Relaxed structures from a DFT study of one HCl molecule in amorphous SiOCN with 11% H (modelled as Si40O40N18C10H14)

They can include metastable forms, forms that only their symmetry keeps from distorting, and reference structures, such as a clean host or a free molecule. Many lattices were held, and may come from another functional. Learned potentials proposed many of the starting structures, and made any amorphous part.

A cell of the film with one added HCl (10 C, 1 Cl, 15 H, 18 N, 40 O and 40 Si atoms), relaxed in r2SCAN+rVV10:
124
Lattice="11.6475 0.0188 0.1176 0.0186 11.5256 -0.0268 0.1177 -0.0266 11.4698" pbc="T T T"
O 2.364 11.363 0.003
O 0.14 4.121 0.336
H 6.235 3.105 0.371
Si 7.436 5.054 0.414
N 4.09 5.784 0.386
Si 5.237 7.09 0.608
C 9.305 5.112 0.742
O 11.595 6.92 0.743
O 7.44 9.306 0.723
Si 8.049 7.814 0.762
O 0.064 0.771 0.873
Si 10.332 3.565 0.945
Si 8.102 10.794 0.942
N 6.847 6.578 1.012
H 3.68 8.877 1
N 6.594 3.689 1.136
Si 11.222 10.785 1.262
C 4.408 8.378 1.648
Si 3.406 5.139 1.839
O 1.795 5.263 1.809
N 9.626 10.484 1.824
H 5.116 9.155 1.945
Si 0.71 6.485 2.046
O 7.188 0.069 2.057
O 4.012 3.642 2.139
N 9.05 7.664 2.129
O 0.676 10.231 2.171
Si 9.381 5.996 2.395
Si 5.613 3.356 2.528
H 11.308 2.209 2.755
H 3.003 2.309 2.813
C 10.568 3.017 2.767
N 1.684 7.76 2.813
Si 9.508 9.12 2.905
O 5.659 1.826 3.072
H 9.631 2.571 3.139
O 3.86 6.089 3.066
Si 3.442 7.677 3.051
O 8.277 5.179 3.276
C 10.962 5.991 3.277
Si 6.391 0.394 3.437
Cl 2.302 1.413 3.45
Si 0.831 9.165 3.359
O 5.356 10.671 3.658
O 5.921 4.369 3.761
N 10.869 8.782 3.897
O 8.257 9.33 3.928
Si 11.068 4.332 4.06
Si 7.031 5.407 4.283
O 6.683 7.007 4.283
H 1.702 3.717 4.577
Si 10.662 7.241 4.642
N 3.889 8.343 4.559
O 1.567 9.951 4.56
H 8.477 0.352 4.717
N 0.908 4.298 4.824
Si 7.707 8.149 4.921
Si 4.937 9.697 4.909
C 7.435 0.566 4.996
H 7.413 1.615 5.329
O 10.014 4.464 5.335
N 9.103 7.129 5.431
O 0.172 6.9 5.6
O 7.492 5.018 5.81
O 2.633 6.128 5.843
Si 1.107 5.599 5.927
C 6.564 9.243 5.928
Si 3.351 7.558 6.044
Si 2.233 10.181 5.998
N 3.918 10.584 5.989
Si 9.033 5.472 6.154
Si 7.064 11.045 6.486
O 4.735 7.221 6.787
O 1.379 11.377 6.75
N 2.335 8.674 6.913
O 5.768 0.221 7.329
Si 5.944 8.18 7.29
H 3.613 2.027 7.402
O 0.681 5.236 7.446
Si 4.54 10.731 7.6
O 8.183 11.075 7.656
N 9.54 5.264 7.783
H 2.243 3.046 7.892
O 6.862 7.067 8.105
Si 1.798 0.573 8.217
C 2.82 2.15 8.154
N 5.302 9.338 8.347
H 8.938 5.757 8.447
Si 11.073 4.994 8.555
Si 2.306 9.122 8.573
C 3.086 10.854 8.74
O 9.515 1.442 8.878
O 0.75 9.242 8.972
O 4.678 5.758 9.084
Si 8.863 11.465 9.071
O 9.985 10.297 9.177
N 11.56 3.495 9.326
Si 6.19 6.338 9.418
C 0.432 0.591 9.551
H 7.32 4.31 9.592
O 3.186 8.23 9.632
Si 10.76 2.019 9.751
O 11.057 6.039 9.816
Si 4.745 8.782 9.847
Si 11.467 10.381 9.784
Si 3.5 2.332 9.893
O 2.214 4.96 10.089
N 7.173 5.141 10.167
O 4.428 3.583 10.261
Si 3.839 5.099 10.309
O 4.451 1.096 10.372
Si 3.711 11.192 10.428
Si 1.119 3.805 10.476
N 5.752 7.614 10.488
H 6.916 11.249 10.59
C 7.937 0.073 10.753
H 7.852 1.151 10.942
N 2.07 2.425 10.899
O 4.743 10.05 10.88
O 9.237 7.526 10.998
Si 1.301 0.914 11.166
O 10.107 2.368 11.266
Si 10.431 6.4 11.265
O 11.442 9.952 11.341

A cell of the film with one added HCl (10 C, 1 Cl, 15 H, 18 N, 40 O and 40 Si atoms), relaxed in r2SCAN+rVV10:
124
Lattice="11.6475 0.0188 0.1176 0.0186 11.5256 -0.0268 0.1177 -0.0266 11.4698" pbc="T T T"
O 2.377 11.372 0.005
O 0.139 4.124 0.334
H 6.234 3.101 0.388
Si 7.424 5.049 0.428
N 4.081 5.794 0.393
Si 5.235 7.09 0.616
C 9.304 5.112 0.741
O 11.594 6.924 0.73
O 7.441 9.309 0.729
Si 8.043 7.814 0.764
O 0.081 0.783 0.88
Si 10.332 3.566 0.941
Si 8.098 10.8 0.941
N 6.844 6.578 1.032
H 3.67 8.87 0.993
N 6.588 3.683 1.156
Si 11.23 10.797 1.266
C 4.404 8.384 1.645
Si 3.408 5.132 1.845
O 1.793 5.267 1.817
N 9.63 10.493 1.818
H 5.104 9.171 1.935
Si 0.714 6.497 2.031
O 7.187 0.07 2.062
N 9.055 7.668 2.127
O 4.004 3.651 2.157
O 0.684 10.261 2.185
Si 9.393 6.002 2.386
Si 5.582 3.345 2.539
H 11.318 2.214 2.75
C 10.579 3.024 2.766
N 1.684 7.772 2.803
Si 9.51 9.128 2.897
Si 3.442 7.681 3.048
O 5.651 1.818 3.095
H 9.647 2.575 3.147
O 3.855 6.094 3.071
O 8.3 5.177 3.278
C 10.972 6.001 3.267
Si 6.392 0.391 3.446
Si 0.836 9.177 3.356
O 5.355 10.665 3.663
O 5.93 4.36 3.776
N 10.873 8.794 3.889
O 8.26 9.335 3.923
Si 11.088 4.345 4.048
Si 7.035 5.416 4.248
O 6.692 7.011 4.267
H 1.794 3.992 4.367
Si 10.675 7.253 4.63
N 3.887 8.339 4.559
O 1.576 9.949 4.561
H 8.482 0.328 4.721
N 0.93 4.285 4.817
Si 7.71 8.156 4.915
Si 4.938 9.69 4.912
C 7.441 0.546 5.002
H 7.422 1.591 5.347
O 10.055 4.484 5.34
N 9.113 7.138 5.42
O 0.171 6.909 5.601
O 7.518 5.04 5.791
O 2.627 6.122 5.832
Si 1.1 5.598 5.924
C 6.566 9.226 5.932
Si 3.353 7.548 6.041
Si 2.232 10.169 6.005
N 3.915 10.577 5.99
Si 9.073 5.5 6.148
Si 7.071 11.025 6.494
H 6.837 3.985 6.828
O 4.741 7.192 6.769
O 1.378 11.365 6.754
N 2.341 8.661 6.92
O 5.773 0.171 7.343
Si 5.942 8.154 7.29
H 3.615 2.023 7.402
O 0.66 5.225 7.433
Si 4.535 10.704 7.603
Cl 6.429 3.06 7.679
O 8.197 11.053 7.657
N 9.534 5.26 7.778
H 2.24 3.038 7.879
C 2.818 2.145 8.148
O 6.856 7.04 8.108
Si 1.799 0.567 8.218
N 5.285 9.303 8.343
H 8.901 5.701 8.45
Si 11.063 4.987 8.556
Si 2.303 9.112 8.582
C 3.084 10.844 8.742
O 9.523 1.429 8.878
O 0.745 9.234 8.973
O 4.663 5.77 9.096
Si 8.861 11.46 9.075
O 9.98 10.289 9.204
N 11.554 3.493 9.327
Si 6.183 6.326 9.433
C 0.434 0.585 9.552
H 7.217 4.28 9.625
O 3.177 8.225 9.651
Si 10.761 2.013 9.751
O 11.049 6.038 9.81
Si 11.469 10.376 9.791
Si 3.503 2.338 9.884
Si 4.741 8.771 9.854
O 2.203 4.968 10.089
N 7.159 5.133 10.189
O 4.412 3.591 10.285
Si 3.828 5.106 10.319
O 4.456 1.099 10.354
Si 3.719 11.194 10.422
Si 1.117 3.805 10.473
N 5.758 7.612 10.497
H 6.907 11.247 10.588
C 7.926 0.075 10.751
H 7.836 1.155 10.933
N 2.067 2.426 10.888
O 4.75 10.051 10.874
O 9.228 7.524 10.997
Si 1.309 0.917 11.16
O 10.109 2.362 11.269
Si 10.424 6.399 11.258
O 11.466 9.955 11.352

A cell of the film with one added HCl (10 C, 1 Cl, 15 H, 18 N, 40 O and 40 Si atoms), relaxed in r2SCAN+rVV10:
124
Lattice="11.6475 0.0188 0.1176 0.0186 11.5256 -0.0268 0.1177 -0.0266 11.4698" pbc="T T T"
O 2.371 11.369 0.003
O 0.142 4.131 0.321
H 6.234 3.092 0.376
Si 7.427 5.041 0.423
N 4.082 5.789 0.382
Si 5.236 7.084 0.612
C 9.302 5.112 0.736
O 11.59 6.927 0.73
O 7.436 9.3 0.724
Si 8.045 7.808 0.76
O 0.077 0.781 0.879
Si 10.337 3.571 0.935
Si 8.094 10.79 0.942
N 6.844 6.57 1.018
H 3.686 8.88 1.002
N 6.584 3.678 1.144
Si 11.22 10.798 1.272
C 4.41 8.376 1.65
Si 3.401 5.132 1.836
O 1.789 5.274 1.806
N 9.622 10.486 1.822
H 5.122 9.149 1.949
Si 0.705 6.497 2.034
O 7.171 0.06 2.055
O 3.995 3.65 2.139
N 9.051 7.663 2.124
O 0.677 10.256 2.187
Si 9.383 5.995 2.391
Si 5.574 3.345 2.527
H 11.3 2.208 2.752
C 10.576 3.031 2.75
N 1.679 7.774 2.807
Si 9.504 9.121 2.902
Si 3.437 7.677 3.048
O 5.626 1.81 3.069
H 9.638 2.594 3.129
O 3.847 6.09 3.066
O 8.285 5.172 3.273
C 10.965 5.996 3.268
Si 6.366 0.387 3.431
Si 0.825 9.173 3.361
O 5.335 10.653 3.649
O 5.92 4.353 3.762
N 10.866 8.784 3.893
O 8.249 9.32 3.924
Si 11.087 4.334 4.049
Si 7.033 5.387 4.277
O 6.685 6.99 4.289
H 1.801 3.991 4.358
Si 10.666 7.241 4.638
N 3.882 8.335 4.564
O 1.565 9.954 4.57
H 8.435 0.309 4.694
N 0.939 4.297 4.802
Si 7.709 8.137 4.919
Si 4.946 9.681 4.908
C 7.405 0.55 4.986
H 7.417 1.602 5.311
O 10.064 4.484 5.344
N 9.109 7.125 5.43
Cl 10.725 1.099 5.528
O 0.184 6.915 5.594
O 7.511 4.996 5.798
O 2.635 6.112 5.845
H 0.111 0.467 5.948
Si 1.102 5.597 5.916
C 6.565 9.232 5.928
Si 3.361 7.535 6.046
Si 2.262 10.14 5.998
N 3.929 10.575 5.992
Si 9.044 5.466 6.148
Si 7.064 11.041 6.484
O 4.747 7.202 6.783
O 1.402 11.355 6.756
N 2.349 8.653 6.925
O 5.77 0.214 7.339
Si 5.95 8.168 7.291
H 3.626 2.015 7.404
O 0.66 5.223 7.425
Si 4.549 10.72 7.605
O 8.178 11.061 7.66
N 9.53 5.254 7.781
H 2.254 3.039 7.883
O 6.869 7.059 8.109
Si 1.813 0.571 8.239
C 2.83 2.144 8.151
N 5.301 9.323 8.347
H 8.92 5.737 8.444
Si 11.062 4.986 8.547
Si 2.311 9.111 8.585
C 3.091 10.845 8.742
O 9.51 1.435 8.887
O 0.754 9.239 8.976
O 4.68 5.763 9.082
Si 8.861 11.458 9.07
O 9.99 10.294 9.179
N 11.56 3.491 9.318
Si 6.194 6.333 9.424
C 0.435 0.587 9.549
H 7.307 4.297 9.601
O 3.189 8.225 9.647
Si 10.759 2.018 9.744
O 11.052 6.034 9.807
Si 11.469 10.377 9.79
Si 3.506 2.335 9.893
Si 4.752 8.776 9.853
O 2.216 4.96 10.072
N 7.168 5.131 10.174
O 4.431 3.587 10.255
Si 3.839 5.103 10.306
O 4.456 1.096 10.367
Si 3.719 11.192 10.431
Si 1.119 3.808 10.463
N 5.76 7.61 10.493
H 6.913 11.241 10.589
C 7.933 0.065 10.752
H 7.847 1.143 10.939
N 2.069 2.427 10.887
O 4.75 10.05 10.88
O 9.229 7.523 10.991
Si 1.306 0.918 11.164
O 10.116 2.367 11.263
Si 10.425 6.398 11.255
O 11.452 9.962 11.35

A cell of the film with one added HCl (10 C, 1 Cl, 15 H, 18 N, 40 O and 40 Si atoms), relaxed in r2SCAN+rVV10:
124
Lattice="11.6475 0.0188 0.1176 0.0186 11.5256 -0.0268 0.1177 -0.0266 11.4698" pbc="T T T"
O 2.377 11.373 0.01
O 0.145 4.124 0.342
H 6.247 3.086 0.383
Si 7.429 5.044 0.422
N 4.083 5.786 0.381
Si 5.237 7.085 0.611
C 9.306 5.116 0.734
O 11.598 6.928 0.717
O 7.436 9.307 0.735
Si 8.043 7.814 0.759
O 0.083 0.788 0.885
Si 10.332 3.569 0.937
N 6.847 6.572 1.02
H 3.699 8.891 1.005
Si 8.095 10.797 0.95
N 6.591 3.679 1.147
Si 11.23 10.803 1.271
C 4.419 8.379 1.651
Si 3.409 5.13 1.836
O 1.793 5.27 1.818
N 9.629 10.496 1.82
Si 0.717 6.507 2.019
H 5.137 9.144 1.953
O 7.187 0.07 2.072
O 4.004 3.649 2.146
N 9.055 7.673 2.122
O 0.683 10.269 2.194
Si 9.385 6.008 2.381
Si 5.585 3.348 2.534
H 11.302 2.229 2.768
C 10.56 3.037 2.763
N 1.687 7.777 2.793
Si 9.508 9.132 2.898
Si 3.445 7.679 3.046
O 5.65 1.821 3.092
H 9.63 2.587 3.146
O 3.851 6.09 3.064
O 8.297 5.184 3.275
C 10.974 6.021 3.256
Si 0.835 9.176 3.358
Si 6.39 0.395 3.452
O 5.354 10.668 3.669
O 5.929 4.37 3.758
N 10.871 8.797 3.889
O 8.255 9.338 3.919
Si 11.049 4.373 4.026
H 1.762 4.025 4.332
Si 7.038 5.408 4.271
O 6.695 7.01 4.269
Si 10.662 7.26 4.636
N 3.893 8.328 4.562
O 1.588 9.927 4.566
H 8.481 0.356 4.733
N 0.904 4.262 4.829
Si 7.708 8.158 4.914
Si 4.944 9.684 4.915
C 7.437 0.562 5.012
H 7.412 1.609 5.35
O 10.057 4.55 5.331
N 9.108 7.154 5.434
O 0.182 6.923 5.59
H 0.278 2.836 5.69
O 7.506 5.026 5.798
O 2.627 6.104 5.823
Si 1.091 5.613 5.927
C 6.567 9.234 5.931
Si 3.367 7.528 6.043
Si 2.248 10.13 6.01
N 3.923 10.563 5.998
Si 9.033 5.503 6.158
Cl 11.122 1.884 6.258
Si 7.069 11.035 6.497
O 4.756 7.184 6.772
O 1.395 11.287 6.787
N 2.356 8.63 6.93
O 5.77 0.205 7.341
Si 5.949 8.161 7.289
H 3.605 2.01 7.39
O 0.646 5.205 7.42
Si 4.541 10.716 7.608
O 8.186 11.052 7.67
N 9.523 5.263 7.784
H 2.23 3.025 7.879
C 2.811 2.131 8.141
O 6.87 7.056 8.11
Si 1.79 0.551 8.215
N 5.298 9.314 8.345
H 8.908 5.729 8.456
Si 11.051 4.979 8.556
Si 2.312 9.108 8.587
C 3.092 10.842 8.752
O 9.491 1.426 8.916
O 0.754 9.229 8.984
O 4.675 5.77 9.084
Si 8.853 11.446 9.092
O 9.982 10.284 9.209
N 11.547 3.497 9.341
Si 6.191 6.334 9.425
C 0.431 0.582 9.556
H 7.288 4.29 9.606
Si 10.757 2.009 9.749
O 3.19 8.224 9.657
O 11.05 6.042 9.801
Si 11.472 10.372 9.796
Si 3.497 2.33 9.877
Si 4.751 8.778 9.855
O 2.206 4.966 10.082
O 4.42 3.588 10.236
N 7.164 5.13 10.174
Si 3.832 5.103 10.303
O 4.455 1.101 10.362
Si 3.722 11.193 10.431
Si 1.115 3.807 10.476
N 5.764 7.612 10.495
H 6.897 11.229 10.606
C 7.915 0.061 10.762
H 7.826 1.141 10.939
N 2.069 2.427 10.885
O 4.758 10.053 10.882
O 9.227 7.528 10.99
Si 1.309 0.917 11.162
Si 10.425 6.405 11.249
O 10.113 2.362 11.273
O 11.468 9.957 11.359

A cell of the film with one added HCl (10 C, 1 Cl, 15 H, 18 N, 40 O and 40 Si atoms), relaxed in r2SCAN+rVV10:
124
Lattice="11.6475 0.0188 0.1176 0.0186 11.5256 -0.0268 0.1177 -0.0266 11.4698" pbc="T T T"
O 2.34 11.385 0.01
O 0.112 4.151 0.327
H 6.206 3.102 0.387
Si 7.395 5.055 0.431
N 4.051 5.799 0.387
Si 5.203 7.097 0.618
C 9.272 5.125 0.747
O 11.558 6.941 0.736
O 7.403 9.316 0.743
Si 8.011 7.824 0.772
O 0.048 0.793 0.886
Si 10.311 3.586 0.943
N 6.812 6.583 1.027
H 3.657 8.894 1.01
Si 8.065 10.806 0.956
N 6.554 3.691 1.152
Si 11.194 10.809 1.273
C 4.381 8.389 1.657
Si 3.371 5.142 1.842
O 1.758 5.285 1.812
N 9.596 10.501 1.83
Si 0.679 6.513 2.037
H 5.094 9.16 1.956
O 7.154 0.08 2.074
O 3.966 3.66 2.147
N 9.018 7.678 2.137
O 0.65 10.268 2.189
Si 9.35 6.012 2.397
Si 5.545 3.358 2.537
H 11.31 2.238 2.749
C 10.568 3.045 2.76
N 1.652 7.784 2.81
Si 9.477 9.137 2.91
O 5.605 1.827 3.087
H 9.642 2.587 3.143
O 3.818 6.1 3.07
Si 3.411 7.688 3.056
O 8.257 5.186 3.284
C 10.934 6.019 3.274
Si 6.348 0.405 3.449
Si 0.804 9.188 3.364
O 5.318 10.673 3.665
O 5.89 4.371 3.769
N 10.841 8.805 3.901
O 8.227 9.339 3.936
Si 11.071 4.364 4.039
Si 7.001 5.406 4.282
O 6.66 7.009 4.294
H 1.768 3.967 4.403
Si 10.641 7.265 4.644
N 3.862 8.344 4.569
O 1.552 9.959 4.565
H 8.433 0.379 4.731
N 0.909 4.325 4.808
Si 7.679 8.157 4.928
Si 4.914 9.697 4.919
C 7.388 0.577 5.008
H 7.353 1.625 5.343
O 10.021 4.476 5.339
N 9.084 7.139 5.435
O 0.151 6.927 5.605
O 7.481 5.013 5.805
Si 1.08 5.619 5.928
O 2.612 6.129 5.855
C 6.539 9.248 5.939
Cl 10.779 1.484 5.989
H 10.132 2.605 5.96
Si 2.215 10.167 6.009
N 3.894 10.584 5.999
Si 3.335 7.557 6.055
Si 9.012 5.488 6.151
Si 7.035 11.055 6.498
O 4.721 7.218 6.791
O 1.362 11.348 6.77
N 2.317 8.666 6.929
O 5.736 0.228 7.343
Si 5.922 8.186 7.302
H 3.581 2.025 7.399
O 0.63 5.239 7.434
Si 4.511 10.735 7.612
O 8.147 11.082 7.674
N 9.503 5.242 7.778
H 2.208 3.046 7.879
C 2.787 2.153 8.149
O 6.841 7.076 8.119
Si 1.766 0.576 8.222
N 5.273 9.341 8.357
H 8.868 5.681 8.45
Si 11.035 4.998 8.558
Si 2.278 9.128 8.588
C 3.058 10.86 8.752
O 9.457 1.457 8.921
O 0.721 9.25 8.984
O 4.649 5.778 9.088
Si 8.822 11.473 9.09
O 9.952 10.31 9.195
N 11.525 3.505 9.328
Si 6.162 6.35 9.431
C 0.399 0.601 9.555
H 7.227 4.292 9.623
O 3.158 8.24 9.651
Si 10.726 2.028 9.757
O 11.01 6.053 9.81
Si 11.437 10.392 9.793
Si 3.469 2.346 9.887
Si 4.718 8.793 9.86
O 2.181 4.976 10.077
O 4.394 3.599 10.25
N 7.133 5.143 10.181
Si 3.806 5.115 10.309
O 4.423 1.112 10.37
Si 3.687 11.207 10.434
Si 1.09 3.82 10.47
N 5.729 7.626 10.501
H 6.873 11.244 10.609
C 7.891 0.075 10.768
N 2.038 2.44 10.891
O 4.718 10.065 10.89
H 7.801 1.154 10.953
O 9.193 7.537 11.003
Si 1.274 0.931 11.165
O 10.089 2.38 11.279
Si 10.391 6.414 11.263
O 11.42 9.973 11.354

A cell of the film with one added HCl (10 C, 1 Cl, 15 H, 18 N, 40 O and 40 Si atoms), relaxed in r2SCAN+rVV10:
124
Lattice="11.8071 -0.0246 -0.1788 -0.0242 11.4162 0.0065 -0.1796 0.0069 11.4107" pbc="T T T"
O 10.583 7.381 -0.139
O 5.902 7.721 -0.059
Si 10.048 10.133 -0.097
Si 5.223 6.209 -0.031
C 0.744 0.798 0.055
C 2.255 3.485 0.054
Si 7.712 4.768 0.347
Si 9.021 7.558 0.295
C 3.329 6.582 0.355
Si 10.785 3.933 0.472
H 3.84 10.596 0.545
N 1.541 9.342 0.649
C 4.284 9.608 0.642
O 4.028 1.29 0.768
Si 1.287 2.336 1.109
N 6.113 5.094 1.057
Si 2.962 8.416 1.113
Si 2.649 5.111 1.325
H 5.14 9.654 1.327
C 9.194 4.325 1.383
N 10.853 10.024 1.421
Si 0.695 10.673 1.376
O 11.763 3.083 1.51
H 9.051 3.378 1.922
N 9.187 7.7 1.989
H 9.303 5.116 2.137
Si 3.879 1.664 2.334
O 2.319 2.218 2.403
Si 5.406 4.263 2.427
O 3.867 4.776 2.384
H 0.33 5.405 2.386
H 8.332 7.847 2.525
Si 10.466 8.739 2.507
O 5.154 2.633 2.558
C 1.374 5.537 2.667
O 2.731 8.092 2.706
O 1.287 11.093 2.842
O 0.035 7.952 2.908
Si 1.438 7.268 3.309
O 3.814 0.443 3.395
H 1.584 4.808 3.46
H 4.436 8.063 3.497
H 8.394 1.771 3.62
N 6.375 4.447 3.801
Cl 5.706 7.977 3.769
O 9.907 9.255 3.946
H 9.288 3.234 4.033
H 6.632 5.405 4.038
Si 2.359 0.052 4.076
C 8.61 2.472 4.441
H 1.667 2.301 4.584
O 10.364 0.271 4.889
O 1.586 7.561 4.909
O 2.575 10.072 4.893
Si 7.058 3.369 4.975
C 1.696 1.394 5.202
Si 10.44 10.102 5.205
H 0.64 1.132 5.343
Si 1.603 9.021 5.64
Si 9.551 1.467 5.673
O 6.028 2.317 5.69
H 8.834 7.572 5.689
O 0.138 9.686 5.697
O 7.527 4.418 6.09
H 0.737 6.335 6.168
N 8.097 7.103 6.207
O 9.5 9.76 6.48
O 10.685 2.249 6.557
O 9.97 5.06 6.625
O 8.498 0.723 6.675
Si 8.423 5.516 6.806
Si 2.338 1.94 6.883
N 0.763 5.685 6.944
N 6.822 9.775 6.947
O 3.899 1.57 7.026
O 2.38 3.565 7.057
O 5.592 7.354 7.145
O 2.068 8.717 7.133
Si 5.452 1.967 7.169
Si 7.047 8.069 7.165
Si 8.323 10.623 7.214
O 3.581 5.899 7.257
Si 2.219 5.086 7.582
Si 11.216 5.169 7.657
O 4.061 10.296 7.762
O 6.068 0.652 7.891
Si 11.512 2.138 7.959
N 1.217 1.328 8.109
O 5.816 3.21 8.141
Si 5.641 10.513 8.05
Si 4.603 6.7 8.256
O 7.995 5.38 8.36
Si 2.876 9.352 8.371
N -0.029 3.762 8.727
O 10.683 6.245 8.779
N 7.583 7.918 8.819
O 8.484 10.513 8.827
O 10.667 1.175 8.96
N 2.102 5.308 9.307
C 3.693 7.993 9.29
N 1.77 10.219 9.404
Si 7.316 6.371 9.451
Si 1.635 0.512 9.633
Si 5.845 3.906 9.594
C 5.525 5.723 9.577
Si 7.624 9.396 9.673
N 5.96 9.918 9.658
O 3.085 1.233 9.833
Si 0.999 4.261 10.123
Si 2.437 6.831 10.072
N 0.882 7.582 10.099
Si 11.311 6.57 10.239
O 11.051 9.803 10.194
Si 0.769 9.243 10.444
O 4.731 3.161 10.494
O 7.221 3.744 10.505
Si 4.87 8.898 10.537
Si 10.64 1.257 10.582
O 10.171 2.78 10.84
Si 3.47 2.327 10.96
N 8.003 6.264 11.017
O 9.48 0.279 11.127
N 8.476 9.156 11.124
N -0.17 5.083 11.171

A cell of the film with one added HCl (10 C, 1 Cl, 15 H, 18 N, 40 O and 40 Si atoms), relaxed in r2SCAN+rVV10:
124
Lattice="11.8071 -0.0246 -0.1788 -0.0242 11.4162 0.0065 -0.1796 0.0069 11.4107" pbc="T T T"
O 10.576 7.376 -0.128
O 5.904 7.719 -0.058
Si 10.051 10.133 -0.092
C 0.741 0.797 0.049
C 2.254 3.481 0.048
Si 5.218 6.207 -0.032
Si 7.716 4.77 0.342
Si 9.015 7.562 0.301
C 3.331 6.578 0.359
Si 10.786 3.931 0.471
N 1.552 9.357 0.644
H 3.847 10.594 0.563
C 4.29 9.605 0.655
O 4.032 1.291 0.767
Si 1.287 2.334 1.105
N 6.119 5.097 1.055
Si 2.964 8.418 1.139
Si 2.651 5.104 1.329
H 5.141 9.649 1.347
C 9.195 4.329 1.379
N 10.854 10.024 1.424
Si 0.696 10.674 1.376
O 11.76 3.076 1.507
H 9.049 3.384 1.921
N 9.164 7.72 1.994
H 9.304 5.123 2.131
Si 3.881 1.66 2.334
O 2.321 2.219 2.396
Si 5.414 4.25 2.418
O 3.878 4.76 2.374
H 0.347 5.346 2.439
H 8.316 7.946 2.516
Si 10.482 8.722 2.498
O 5.163 2.622 2.561
C 1.393 5.51 2.691
O 2.712 8.083 2.709
O 0.028 7.891 2.83
O 1.278 11.098 2.844
Si 1.435 7.256 3.299
O 3.804 0.448 3.399
H 1.645 4.792 3.482
H 8.379 1.745 3.619
N 6.386 4.444 3.789
Cl 6.746 10.126 3.794
H 9.282 3.214 4.007
H 6.698 5.391 4
O 9.993 9.211 3.965
Si 2.351 0.055 4.079
C 8.605 2.457 4.427
H 1.673 2.31 4.58
O 10.36 0.261 4.885
O 1.515 7.579 4.901
O 2.564 10.08 4.901
Si 7.062 3.359 4.965
H 6.589 9.999 5.105
C 1.692 1.404 5.199
Si 10.457 10.097 5.216
H 0.634 1.15 5.338
H 8.798 7.567 5.647
Si 1.597 9.025 5.646
Si 9.55 1.462 5.661
O 6.022 2.319 5.684
O 0.151 9.726 5.775
O 7.538 4.409 6.079
H 0.733 6.341 6.168
N 8.081 7.099 6.193
O 9.484 9.753 6.47
O 10.678 2.246 6.553
O 9.971 5.07 6.624
O 8.492 0.723 6.667
Si 8.422 5.514 6.796
Si 2.333 1.945 6.881
N 0.761 5.694 6.948
N 6.809 9.776 6.922
O 3.895 1.574 7.027
O 2.378 3.57 7.057
O 5.581 7.366 7.138
O 2.097 8.689 7.124
Si 5.447 1.972 7.163
Si 7.046 8.057 7.169
Si 8.327 10.627 7.209
O 3.58 5.9 7.258
Si 2.215 5.091 7.583
Si 11.215 5.177 7.66
O 4.055 10.299 7.764
O 6.067 0.65 7.878
Si 11.506 2.141 7.955
N 1.214 1.335 8.109
O 5.82 3.209 8.137
Si 5.627 10.52 8.062
O 7.987 5.388 8.348
Si 4.595 6.704 8.258
Si 2.871 9.346 8.37
N -0.034 3.765 8.724
O 10.678 6.248 8.786
N 7.578 7.923 8.815
O 8.462 10.513 8.818
O 10.661 1.177 8.956
N 2.1 5.311 9.308
C 3.692 7.995 9.297
Si 7.313 6.372 9.449
N 1.761 10.218 9.392
Si 1.632 0.511 9.628
Si 5.843 3.906 9.591
C 5.524 5.724 9.573
Si 7.62 9.397 9.679
N 5.956 9.915 9.656
O 3.086 1.224 9.832
Si 0.997 4.261 10.122
Si 2.434 6.831 10.082
N 0.88 7.582 10.108
Si 11.309 6.571 10.248
O 11.048 9.797 10.194
Si 0.771 9.245 10.448
O 4.729 3.159 10.488
O 7.221 3.748 10.499
Si 4.863 8.897 10.547
Si 10.638 1.258 10.579
O 10.166 2.78 10.839
Si 3.468 2.324 10.957
N 8.002 6.268 11.011
O 9.478 0.277 11.121
N 8.475 9.158 11.123
N -0.169 5.082 11.173
